Relaxed structures from a DFT study of an ordered alloy with C on 1 of 8 Al sites in AlN (P63mc); wurtzite structure, neutral Al7CN8 cell of symmetry P3m1, in shear on (10-10) along [-12-10]

They can include metastable forms, forms that only their symmetry keeps from distorting, and reference structures, such as a clean host or a free molecule. Many lattices were held, and may come from another functional.

The crystal with its guest (Al7CN8), relaxed in r2SCAN with the lattice free:
{"group": "P3m1", "cell": {"a": 6.126, "c": 4.764}, "sites": [["Al", "1b", "1/3", "2/3", 0.4976], ["Al", "3d", 0.3261, 0.1631, 0.4944], ["Al", "3d", 0.5038, 0.0077, 0.9918], ["C", "1a", 0, 0, 0.002], ["N", "1a", 0, 0, 0.3226], ["N", "1b", "1/3", "2/3", 0.888], ["N", "3d", 0.2725, 0.1362, 0.8936], ["N", "3d", 0.5011, 0.0023, 0.3888]]}

The crystal with its guest (7 Al, 1 C and 8 N atoms), relaxed in r2SCAN with its shear strain held at 1.4% and its other strains free:
16
Lattice="-0.0003 4.7643 0 -2.9884 0.0003 5.3066 3.137 0.0003 5.3066" pbc="T T T"
N 0.294 4.258 1.612
Al 0.051 2.355 1.751
N 0.046 1.854 3.533
Al 0.023 4.728 3.523
Al 1.592 2.371 4.422
N 1.593 4.231 4.422
Al -1.474 2.356 4.461
N -1.465 4.257 4.745
C -1.448 0.01 6.191
N -1.443 1.537 6.191
N 1.623 1.853 6.203
Al 1.617 4.726 6.232
N -0.191 4.256 6.91
Al 0.059 2.356 7.056
N 0.141 1.852 8.837
Al 0.167 4.724 8.818

The crystal with its guest (7 Al, 1 C and 8 N atoms), relaxed in r2SCAN with its shear strain held at 3.5% and its other strains free:
16
Lattice="-0.0006 4.7634 0 -2.8755 0.0004 5.31 3.2469 0.0004 5.31" pbc="T T T"
N 0.315 4.26 1.622
Al 0.078 2.355 1.755
N 0.13 1.855 3.536
Al 0.11 4.73 3.533
Al 1.682 2.371 4.426
N 1.687 4.231 4.426
Al -1.386 2.355 4.465
N -1.364 4.256 4.749
C -1.322 0.01 6.194
N -1.31 1.537 6.194
N 1.759 1.853 6.206
Al 1.745 4.725 6.235
N -0.058 4.254 6.907
Al 0.198 2.356 7.059
N 0.336 1.85 8.839
Al 0.364 4.72 8.815

The crystal with its guest (7 Al, 1 C and 8 N atoms), relaxed in r2SCAN with its shear strain held at 7% and its other strains free:
16
Lattice="-0.0039 4.76 0 -2.6835 0.0006 5.3239 3.4262 0.0006 5.3239" pbc="T T T"
N 0.347 4.261 1.64
Al 0.123 2.352 1.765
N 0.271 1.859 3.544
Al 0.256 4.731 3.555
Al 1.828 2.369 4.44
N 1.837 4.229 4.441
Al -1.238 2.352 4.48
N -1.196 4.252 4.764
C -1.11 0.009 6.209
N -1.087 1.535 6.206
N 1.982 1.854 6.217
Al 1.953 4.722 6.248
N 0.161 4.248 6.915
Al 0.427 2.353 7.078
Al 0.688 4.713 8.824
N 0.662 1.848 8.855

The crystal with its guest (7 Al, 1 C and 8 N atoms), relaxed in r2SCAN with its shear strain held at 10.5% and its other strains free:
16
Lattice="-0.0066 4.7537 0 -2.487 0.0008 5.3467 3.6012 0.0008 5.3467" pbc="T T T"
N 0.378 4.259 1.661
Al 0.167 2.347 1.78
N 0.413 1.86 3.554
Al 0.399 4.727 3.577
Al -1.084 2.346 4.506
Al 1.973 2.366 4.463
N 1.982 4.225 4.463
N -1.026 4.245 4.791
C -0.895 0.007 6.235
N -0.86 1.532 6.227
N 2.204 1.854 6.236
Al 2.159 4.716 6.267
N 0.381 4.239 6.94
Al 0.657 2.349 7.112
N 0.99 1.848 8.884
Al 1.009 4.705 8.851

The crystal with its guest (7 Al, 1 C and 8 N atoms), relaxed in r2SCAN with its shear strain held at 14% and its other strains free:
16
Lattice="-0.0082 4.7442 0 -2.2868 0.0055 5.3764 3.7723 0.0055 5.3764" pbc="T T T"
N 0.409 4.256 1.685
Al 0.211 2.341 1.8
N 0.557 1.864 3.566
Al 0.547 4.722 3.601
Al -0.93 2.343 4.539
Al 2.116 2.366 4.494
N 2.128 4.224 4.495
N -0.854 4.238 4.826
C -0.679 0.012 6.267
N -0.631 1.533 6.253
N 2.424 1.859 6.26
Al 2.364 4.711 6.293
N 0.603 4.233 6.976
Al 0.887 2.346 7.157
N 1.317 1.857 8.921
Al 1.331 4.703 8.89

The crystal with its guest (7 Al, 1 C and 8 N atoms), relaxed in r2SCAN with its shear strain held at 17.5% and its other strains free:
16
Lattice="-0.0131 4.7313 0 -2.0834 0.0078 5.4083 3.9403 0.0078 5.4083" pbc="T T T"
N 0.435 4.249 1.708
Al 0.252 2.331 1.821
N 0.703 1.866 3.574
Al 0.691 4.71 3.62
Al 2.258 2.36 4.526
N 2.266 4.218 4.53
Al -0.77 2.332 4.576
N -0.683 4.226 4.864
C -0.462 0.014 6.302
N -0.402 1.531 6.281
N 2.639 1.862 6.284
Al 2.564 4.701 6.322
N 0.82 4.221 7.018
Al 1.113 2.338 7.207
Al 1.652 4.692 8.939
N 1.649 1.86 8.96

The crystal with its guest (7 Al, 1 C and 8 N atoms), relaxed in r2SCAN with its shear strain held at 24.5% and its other strains free:
16
Lattice="0.0019 4.692 0 -1.6786 0.049 5.4541 4.2783 0.049 5.4541" pbc="T T T"
N 0.433 4.236 1.692
Al 0.278 2.308 1.826
N 1.103 1.9 3.516
Al 1.139 4.673 3.546
Al -0.348 2.344 4.597
Al 2.607 2.376 4.615
N 2.62 4.234 4.623
N -0.265 4.235 4.844
N 0.003 1.561 6.272
C -0.065 4.746 6.311
N 2.98 1.898 6.359
Al 2.882 4.701 6.434
N 1.125 4.225 7.073
Al 1.474 2.351 7.34
N 2.386 1.944 9.042
Al 2.465 4.739 9.175

The crystal with its guest (7 Al, 1 C and 8 N atoms), relaxed in r2SCAN with its shear strain held at 22.75% and its other strains free:
16
Lattice="-0.0047 4.7044 0 -1.7787 0.0421 5.4552 4.1928 0.0421 5.4552" pbc="T T T"
N 0.452 4.244 1.715
Al 0.289 2.319 1.838
N 0.972 1.892 3.558
Al 0.985 4.695 3.604
Al -0.48 2.342 4.615
Al 2.503 2.375 4.593
N 2.514 4.234 4.597
N -0.399 4.238 4.868
N -0.081 1.558 6.302
N 2.922 1.895 6.34
C -0.152 4.753 6.343
Al 2.822 4.708 6.402
N 1.076 4.222 7.05
Al 1.413 2.358 7.306
N 2.182 1.928 9.033
Al 2.241 4.734 9.121

The crystal with its guest (7 Al, 1 C and 8 N atoms), relaxed in r2SCAN with its shear strain held at 21% and its other strains free:
16
Lattice="-0.0089 4.7139 0 -1.8791 0.0292 5.4417 4.1075 0.0292 5.4417" pbc="T T T"
N 0.451 4.246 1.718
Al 0.283 2.324 1.835
N 0.873 1.881 3.57
Al 0.875 4.702 3.618
Al -0.584 2.337 4.607
Al 2.415 2.369 4.57
N 2.425 4.228 4.573
N -0.502 4.233 4.872
C -0.246 0.034 6.336
N -0.181 1.547 6.301
N 2.835 1.884 6.32
Al 2.741 4.706 6.371
N 0.999 4.221 7.038
Al 1.322 2.351 7.272
N 1.996 1.901 9.01
Al 2.037 4.716 9.057

The crystal with its guest (7 Al, 1 C and 8 N atoms), relaxed in r2SCAN with its shear strain held at 19.25% and its other strains free:
16
Lattice="-0.0119 4.7225 0 -1.9808 0.0161 5.4266 4.0235 0.0161 5.4266" pbc="T T T"
N 0.445 4.248 1.716
Al 0.269 2.328 1.83
N 0.784 1.872 3.575
Al 0.777 4.705 3.623
Al 2.334 2.362 4.548
Al -0.681 2.333 4.594
N 2.342 4.22 4.551
N -0.594 4.227 4.873
C -0.352 0.022 6.322
N -0.29 1.536 6.294
N 2.74 1.87 6.302
Al 2.655 4.7 6.344
N 0.915 4.22 7.033
Al 1.221 2.342 7.24
N 1.819 1.876 8.986
Al 1.837 4.699 8.993

The crystal with its guest (Al7CN8), relaxed in PBEsol with the lattice free:
{"group": "P3m1", "cell": {"a": 6.143, "c": 4.764}, "sites": [["Al", "1a", 0, 0, 0.5034], ["Al", "3d", 0.1707, 0.3413, 0.0094], ["Al", "3d", 0.504, 0.0079, 0.5054], ["C", "1c", "2/3", "1/3", 0.9977], ["N", "1a", 0, 0, 0.1113], ["N", "1c", "2/3", "1/3", 0.6793], ["N", "3d", 0.168, 0.336, 0.6107], ["N", "3d", 0.5317, 0.0634, 0.1053]]}

The crystal with its guest (7 Al, 1 C and 8 N atoms), relaxed in PBEsol with its shear strain held at 1.4% and its other strains free:
16
Lattice="0 4.7637 0 -2.9966 0.0002 5.321 3.1456 0.0002 5.321" pbc="T T T"
N 0.307 4.263 1.61
Al 0.054 2.356 1.754
N 0.044 1.856 3.542
Al 0.022 4.721 3.532
Al 1.596 2.366 4.434
N 1.598 4.234 4.434
Al -1.478 2.356 4.477
N -1.468 4.262 4.772
C -1.451 0.011 6.208
N -1.447 1.528 6.208
N 1.627 1.855 6.222
Al 1.622 4.719 6.25
N -0.203 4.261 6.921
Al 0.055 2.356 7.073
Al 0.17 4.717 8.841
N 0.143 1.854 8.859

The crystal with its guest (7 Al, 1 C and 8 N atoms), relaxed in PBEsol with its shear strain held at 3.5% and its other strains free:
16
Lattice="0.0004 4.7627 0 -2.8832 0.0003 5.3247 3.2556 0.0003 5.3247" pbc="T T T"
N 0.327 4.264 1.62
Al 0.081 2.355 1.758
N 0.13 1.858 3.545
Al 0.111 4.723 3.543
Al 1.687 2.365 4.438
N 1.693 4.233 4.438
Al -1.389 2.355 4.481
N -1.366 4.261 4.776
C -1.324 0.011 6.212
N -1.313 1.527 6.211
N 1.764 1.855 6.225
Al 1.751 4.719 6.253
N -0.07 4.258 6.918
Al 0.194 2.356 7.076
Al 0.369 4.714 8.838
N 0.341 1.853 8.862

The crystal with its guest (7 Al, 1 C and 8 N atoms), relaxed in PBEsol with its shear strain held at 7% and its other strains free:
16
Lattice="-0.0002 4.7584 0 -2.6897 0.0002 5.3402 3.4345 0.0002 5.3402" pbc="T T T"
N 0.36 4.264 1.639
Al 0.125 2.352 1.77
N 0.273 1.86 3.554
Al 0.258 4.723 3.564
Al -1.239 2.351 4.499
Al 1.834 2.364 4.454
N 1.845 4.231 4.454
N -1.194 4.255 4.794
C -1.11 0.01 6.229
N -1.088 1.525 6.226
N 1.988 1.855 6.238
Al 1.963 4.714 6.267
N 0.151 4.251 6.929
Al 0.424 2.352 7.098
N 0.669 1.851 8.88
Al 0.697 4.706 8.85

The crystal with its guest (7 Al, 1 C and 8 N atoms), relaxed in PBEsol with its shear strain held at 10.5% and its other strains free:
16
Lattice="-0.0019 4.7512 0 -2.4918 0.0006 5.3644 3.609 0.0006 5.3644" pbc="T T T"
N 0.392 4.262 1.661
Al 0.168 2.346 1.787
N 0.416 1.862 3.565
Al 0.405 4.718 3.587
Al -1.086 2.345 4.526
Al 1.979 2.36 4.478
N 1.992 4.227 4.478
N -1.022 4.247 4.823
N -0.86 1.522 6.248
C -0.894 0.009 6.256
N 2.21 1.856 6.257
Al 2.171 4.707 6.288
N 0.373 4.242 6.954
Al 0.654 2.347 7.134
N 0.998 1.85 8.909
Al 1.022 4.696 8.879

The crystal with its guest (7 Al, 1 C and 8 N atoms), relaxed in PBEsol with its shear strain held at 14% and its other strains free:
16
Lattice="-0.0047 4.7404 0 -2.2898 0.0023 5.3951 3.7794 0.0023 5.3951" pbc="T T T"
N 0.42 4.257 1.685
Al 0.21 2.338 1.808
N 0.561 1.864 3.577
Al 0.551 4.709 3.61
Al 2.122 2.355 4.509
N 2.136 4.222 4.509
Al -0.93 2.337 4.562
N -0.848 4.237 4.859
C -0.675 0.009 6.291
N -0.63 1.52 6.276
N 2.429 1.858 6.282
Al 2.375 4.698 6.314
N 0.593 4.231 6.99
Al 0.882 2.34 7.181
N 1.329 1.853 8.947
Al 1.347 4.686 8.921

The crystal with its guest (7 Al, 1 C and 8 N atoms), relaxed in PBEsol with its shear strain held at 17.5% and its other strains free:
16
Lattice="-0.007 4.7253 0 -2.0845 0.0065 5.4295 3.9465 0.0065 5.4295" pbc="T T T"
N 0.445 4.251 1.709
Al 0.248 2.328 1.831
N 0.71 1.868 3.587
Al 0.701 4.696 3.63
Al 2.265 2.349 4.545
N 2.278 4.216 4.546
Al -0.768 2.328 4.602
N -0.672 4.225 4.899
C -0.455 0.013 6.329
N -0.401 1.52 6.307
N 2.643 1.861 6.309
Al 2.576 4.686 6.343
N 0.809 4.22 7.034
Al 1.107 2.332 7.235
N 1.663 1.861 8.99
Al 1.677 4.677 8.977

The crystal with its guest (7 Al, 1 C and 8 N atoms), relaxed in PBEsol with its shear strain held at 21% and its other strains free:
16
Lattice="-0.0006 4.7044 0 -1.8802 0.0249 5.4604 4.1146 0.0249 5.4604" pbc="T T T"
N 0.457 4.243 1.714
Al 0.274 2.316 1.846
N 0.89 1.882 3.577
Al 0.897 4.68 3.618
Al -0.575 2.328 4.628
Al 2.426 2.354 4.589
N 2.443 4.222 4.592
N -0.483 4.228 4.905
N -0.183 1.533 6.32
N 2.836 1.879 6.345
C -0.247 0.032 6.351
Al 2.751 4.684 6.394
N 0.991 4.214 7.061
Al 1.309 2.336 7.302
N 2.018 1.897 9.036
Al 2.066 4.69 9.089

The crystal with its guest (7 Al, 1 C and 8 N atoms), relaxed in PBEsol with its shear strain held at 24.5% and its other strains free:
16
Lattice="0.0116 4.6761 0 -1.6792 0.0334 5.467 4.286 0.0334 5.467" pbc="T T T"
N 0.428 4.225 1.676
Al 0.255 2.293 1.829
N 1.144 1.894 3.502
Al 1.196 4.63 3.514
Al -0.319 2.322 4.603
Al 2.63 2.345 4.638
N 2.647 4.213 4.644
N -0.226 4.215 4.865
C -0.077 0.04 6.309
N -0.01 1.535 6.277
N 2.957 1.879 6.389
Al 2.878 4.659 6.462
N 1.1 4.207 7.112
Al 1.438 2.313 7.381
N 2.42 1.917 9.063
Al 2.51 4.684 9.208

The crystal with its guest (7 Al, 1 C and 8 N atoms), relaxed in PBEsol with its shear strain held at 22.75% and its other strains free:
16
Lattice="0.0008 4.6928 0 -1.78 0.0311 5.4722 4.2006 0.0311 5.4722" pbc="T T T"
N 0.453 4.237 1.708
Al 0.278 2.307 1.846
N 0.991 1.887 3.56
Al 1.01 4.666 3.597
Al -0.468 2.327 4.633
Al 2.514 2.353 4.613
N 2.531 4.221 4.615
N -0.378 4.226 4.899
N -0.084 1.536 6.317
C -0.151 0.036 6.352
N 2.918 1.883 6.366
Al 2.826 4.677 6.425
N 1.063 4.206 7.074
Al 1.396 2.333 7.338
N 2.204 1.911 9.058
Al 2.271 4.694 9.155

The crystal with its guest (7 Al, 1 C and 8 N atoms), relaxed in PBEsol with its shear strain held at 21.88% and its other strains free:
16
Lattice="0.0007 4.6989 0 -1.8297 0.0284 5.4682 4.1577 0.0284 5.4682" pbc="T T T"
N 0.458 4.24 1.713
Al 0.278 2.313 1.847
N 0.937 1.885 3.572
Al 0.95 4.674 3.612
Al -0.524 2.327 4.634
Al 2.468 2.354 4.601
N 2.486 4.222 4.603
N -0.433 4.227 4.905
N -0.131 1.535 6.323
C -0.196 0.034 6.356
N 2.88 1.882 6.355
Al 2.792 4.681 6.409
N 1.031 4.21 7.066
Al 1.357 2.336 7.321
N 2.109 1.904 9.05
Al 2.169 4.693 9.125

The crystal with its guest (7 Al, 1 C and 8 N atoms), relaxed in PBEsol with its shear strain held at 19.82% and its other strains free:
16
Lattice="-0.0043 4.7124 0 -1.9485 0.017 5.4523 4.0574 0.017 5.4523" pbc="T T T"
N 0.456 4.246 1.716
Al 0.268 2.321 1.842
N 0.823 1.875 3.585
Al 0.822 4.686 3.629
Al -0.645 2.327 4.623
Al 2.368 2.351 4.574
N 2.383 4.219 4.575
N -0.552 4.226 4.907
N -0.253 1.527 6.321
N 2.775 1.872 6.333
C -0.314 0.023 6.35
Al 2.695 4.684 6.375
N 0.934 4.215 7.052
Al 1.246 2.335 7.281
N 1.894 1.881 9.023
Al 1.928 4.683 9.051

The crystal with its guest (Al7CN8), relaxed in RPBE with the lattice free:
{"group": "P3m1", "cell": {"a": 6.205, "c": 4.832}, "sites": [["Al", "1c", "2/3", "1/3", 0.5017], ["Al", "3d", 0.1702, 0.3404, 0.5054], ["Al", "3d", 0.326, 0.163, 0.0079], ["C", "1b", "1/3", "2/3", 0.9982], ["N", "1b", "1/3", "2/3", 0.6791], ["N", "1c", "2/3", "1/3", 0.112], ["N", "3d", 0.1978, 0.3955, 0.1064], ["N", "3d", 0.3312, 0.1656, 0.6114]]}

The crystal with its guest (7 Al, 1 C and 8 N atoms), relaxed in RPBE with its shear strain held at 1.4% and its other strains free:
16
Lattice="-0.0008 4.8321 0 -3.027 0.0001 5.3747 3.1775 0.0001 5.3747" pbc="T T T"
N 0.303 4.319 1.63
Al 0.051 2.39 1.774
N 0.047 1.879 3.579
Al 0.024 4.796 3.569
Al -1.493 2.39 4.517
Al 1.612 2.408 4.479
N 1.614 4.291 4.479
N -1.484 4.318 4.813
C -1.467 0.008 6.27
N -1.462 1.551 6.27
N 1.643 1.878 6.282
Al 1.637 4.794 6.31
N -0.2 4.317 6.994
Al 0.06 2.39 7.146
Al 0.168 4.792 8.932
N 0.142 1.877 8.95

The crystal with its guest (7 Al, 1 C and 8 N atoms), relaxed in RPBE with its shear strain held at 3.5% and its other strains free:
16
Lattice="-0.001 4.8311 0 -2.9123 0.0001 5.3789 3.2885 0.0001 5.3789" pbc="T T T"
N 0.324 4.321 1.64
Al 0.079 2.389 1.778
N 0.133 1.881 3.582
Al 0.113 4.798 3.581
Al -1.403 2.389 4.522
Al 1.704 2.408 4.483
N 1.709 4.291 4.483
N -1.38 4.317 4.818
C -1.339 0.008 6.275
N -1.327 1.55 6.274
N 1.781 1.878 6.285
Al 1.766 4.793 6.314
N -0.066 4.314 6.992
Al 0.201 2.39 7.151
Al 0.367 4.788 8.93
N 0.34 1.875 8.954

The crystal with its guest (7 Al, 1 C and 8 N atoms), relaxed in RPBE with its shear strain held at 7% and its other strains free:
16
Lattice="-0.0019 4.8277 0 -2.7177 0.0001 5.3933 3.4701 0.0001 5.3933" pbc="T T T"
N 0.358 4.321 1.659
Al 0.125 2.386 1.789
N 0.276 1.884 3.591
Al 0.261 4.799 3.602
Al -1.252 2.386 4.539
Al 1.854 2.406 4.498
N 1.863 4.289 4.498
N -1.207 4.312 4.835
C -1.124 0.007 6.291
N -1.1 1.548 6.288
N 2.008 1.879 6.297
Al 1.978 4.79 6.326
N 0.157 4.307 7
Al 0.434 2.388 7.171
Al 0.697 4.781 8.939
N 0.671 1.874 8.97

The crystal with its guest (7 Al, 1 C and 8 N atoms), relaxed in RPBE with its shear strain held at 10.5% and its other strains free:
16
Lattice="-0.0051 4.8217 0 -2.5189 0.0012 5.4159 3.6474 0.0012 5.4159" pbc="T T T"
N 0.389 4.32 1.681
Al 0.17 2.381 1.804
N 0.42 1.886 3.601
Al 0.406 4.797 3.626
Al 2.001 2.405 4.52
N 2.011 4.287 4.521
Al -1.098 2.381 4.565
N -1.034 4.305 4.863
C -0.907 0.006 6.316
N -0.871 1.545 6.308
N 2.232 1.881 6.315
Al 2.185 4.786 6.346
N 0.38 4.3 7.022
Al 0.667 2.385 7.204
N 1.003 1.875 8.998
Al 1.023 4.774 8.965

The crystal with its guest (7 Al, 1 C and 8 N atoms), relaxed in RPBE with its shear strain held at 14% and its other strains free:
16
Lattice="-0.0094 4.8129 0 -2.3157 0.0033 5.4458 3.8204 0.0033 5.4458" pbc="T T T"
N 0.417 4.317 1.705
Al 0.213 2.374 1.824
N 0.565 1.889 3.613
Al 0.551 4.791 3.65
Al 2.146 2.402 4.55
Al -0.94 2.375 4.6
N 2.154 4.284 4.551
N -0.86 4.295 4.9
C -0.687 0.006 6.349
N -0.641 1.543 6.336
N 2.453 1.883 6.339
Al 2.39 4.78 6.372
N 0.6 4.291 7.057
Al 0.898 2.38 7.249
N 1.335 1.879 9.035
Al 1.347 4.768 9.005

The crystal with its guest (7 Al, 1 C and 8 N atoms), relaxed in RPBE with its shear strain held at 17.5% and its other strains free:
16
Lattice="-0.0139 4.8007 0 -2.1093 0.0073 5.4793 3.9901 0.0073 5.4793" pbc="T T T"
N 0.442 4.312 1.73
Al 0.253 2.366 1.846
N 0.712 1.893 3.623
Al 0.698 4.781 3.671
Al -0.777 2.368 4.639
Al 2.291 2.399 4.583
N 2.297 4.28 4.586
N -0.685 4.285 4.94
C -0.466 0.009 6.387
N -0.41 1.542 6.366
N 2.67 1.888 6.364
Al 2.59 4.772 6.401
N 0.818 4.281 7.1
Al 1.127 2.375 7.3
N 1.672 1.887 9.076
Al 1.676 4.763 9.057

The crystal with its guest (7 Al, 1 C and 8 N atoms), relaxed in RPBE with its shear strain held at 19.25% and its other strains free:
16
Lattice="-0.0096 4.7932 0 -2.0058 0.0196 5.4966 4.0747 0.0196 5.4966" pbc="T T T"
N 0.453 4.311 1.735
Al 0.272 2.363 1.853
N 0.799 1.902 3.622
Al 0.793 4.78 3.67
Al 2.37 2.407 4.606
N 2.379 4.287 4.608
Al -0.682 2.373 4.655
N -0.594 4.292 4.943
N -0.296 1.551 6.376
N 2.771 1.901 6.383
C -0.367 4.814 6.405
Al 2.68 4.778 6.427
N 0.911 4.282 7.106
Al 1.234 2.385 7.333
N 1.848 1.911 9.102
Al 1.874 4.779 9.121

The crystal with its guest (7 Al, 1 C and 8 N atoms), relaxed in RPBE with its shear strain held at 24.5% and its other strains free:
16
Lattice="0.0036 4.7651 0 -1.6989 0.0529 5.5288 4.3321 0.0529 5.5288" pbc="T T T"
N 0.45 4.302 1.721
Al 0.285 2.347 1.86
N 1.107 1.928 3.576
Al 1.14 4.755 3.611
Al -0.358 2.384 4.67
Al 2.642 2.423 4.668
N 2.654 4.303 4.678
N -0.271 4.301 4.929
N 0.004 1.576 6.367
N 3.027 1.931 6.436
C -0.06 4.819 6.407
Al 2.924 4.784 6.511
N 1.145 4.289 7.151
Al 1.503 2.398 7.427
N 2.416 1.979 9.156
Al 2.497 4.82 9.294

The crystal with its guest (7 Al, 1 C and 8 N atoms), relaxed in RPBE with its shear strain held at 22.75% and its other strains free:
16
Lattice="-0.0024 4.7759 0 -1.8009 0.0439 5.5254 4.246 0.0439 5.5254" pbc="T T T"
N 0.46 4.307 1.735
Al 0.292 2.355 1.863
N 0.989 1.92 3.606
Al 1.003 4.771 3.65
Al -0.479 2.382 4.677
Al 2.542 2.42 4.65
N 2.553 4.301 4.653
N -0.397 4.302 4.942
N -0.085 1.57 6.384
N 2.956 1.924 6.421
C -0.154 4.82 6.423
Al 2.85 4.786 6.483
N 1.077 4.283 7.125
Al 1.43 2.4 7.398
N 2.215 1.96 9.148
Al 2.283 4.812 9.249

The crystal with its guest (7 Al, 1 C and 8 N atoms), relaxed in RPBE with its shear strain held at 21% and its other strains free:
16
Lattice="-0.0061 4.7849 0 -1.9029 0.0333 5.5131 4.1599 0.0333 5.5131" pbc="T T T"
N 0.459 4.31 1.737
Al 0.285 2.36 1.86
N 0.89 1.911 3.618
Al 0.893 4.778 3.665
Al 2.453 2.415 4.628
N 2.464 4.296 4.631
Al -0.584 2.378 4.669
N -0.5 4.299 4.943
N -0.188 1.563 6.385
N 2.867 1.916 6.403
C -0.257 4.819 6.42
Al 2.767 4.785 6.454
N 0.997 4.284 7.113
Al 1.336 2.395 7.367
N 2.029 1.938 9.128
Al 2.078 4.798 9.189
